Relaxed surfaces of GaAl3O6 (R3)

Miller indices refer to the conventional cell with roughly a = 4.8 Å, c = 13.1 Å. A slab's termination, or an adsorbate's site, needn't be the most stable one. Unless it was free, the lattice is the bulk crystal's, which may come from another functional.

A (0001) slab (9 Al, 3 Ga and 18 O atoms), relaxed in r2SCAN with the first 10 atoms held:
30
Lattice="4.816 0 0 -2.408 4.1708 0 0 0 26.4641" pbc="T T F"
Ga 0 2.781 11.338
O 1.446 0.06 12.112
O 4.041 1.222 12.112
O 1.737 2.889 12.112
Al 2.408 1.39 12.995
Al 0 0 13.445
O 3.143 0.085 14.26
O 0.91 1.406 14.26
O 3.171 2.68 14.26
Al 0 2.781 15.126
Ga 0 0 7.578
O 1.754 0.036 7.757
O 3.908 1.501 7.757
O 1.562 2.634 7.757
Al 0 2.781 8.664
Al 2.408 1.39 8.89
O 0.749 1.46 9.894
O -1.518 2.792 9.894
O 0.769 4.089 9.894
Al 0 0 10.753
Ga 2.408 1.39 15.652
O -0.689 1.482 16.508
O 1.469 2.833 16.508
O -0.78 4.027 16.508
Al 0 0 17.52
Al 0 2.781 17.774
O 0.722 1.354 18.643
O -1.597 2.869 18.643
O 0.875 4.119 18.643
Al 2.408 1.39 18.795

A (01-12) slab (9 Al, 3 Ga and 18 O atoms), relaxed in r2SCAN with the first 10 atoms held:
30
Lattice="4.816 0 0 0 5.1778 0 0 0 23.166" pbc="T T F"
O 3.171 1.183 10.488
O 4.041 3.766 10.565
Al 0 1.968 10.868
Al 2.408 4.601 10.897
O 1.446 3.142 11.545
O 0.91 0.499 11.563
Al 0 4.234 12.311
Ga 2.408 1.71 12.352
O 4.145 2.422 12.677
O 3.143 4.968 12.678
O 0.781 3.327 7.045
O 1.579 0.736 7.085
Al 0.124 1.683 7.481
Al 2.244 4.245 7.464
O 3.825 0.209 7.929
O 3.315 2.745 7.953
Al 2.409 1.296 8.742
Ga 4.776 3.955 8.78
O 0.738 1.99 9.213
O 1.727 4.631 9.213
O 1.617 1.534 14.044
O 0.767 4.139 13.98
Al 4.789 2.355 14.438
Al 2.43 4.899 14.414
O 3.851 0.889 15.166
O 3.308 3.422 15.165
Al 2.263 1.962 15.721
Ga 0.145 4.593 15.809
O 1.723 0.274 16.187
O 0.75 2.816 16.152
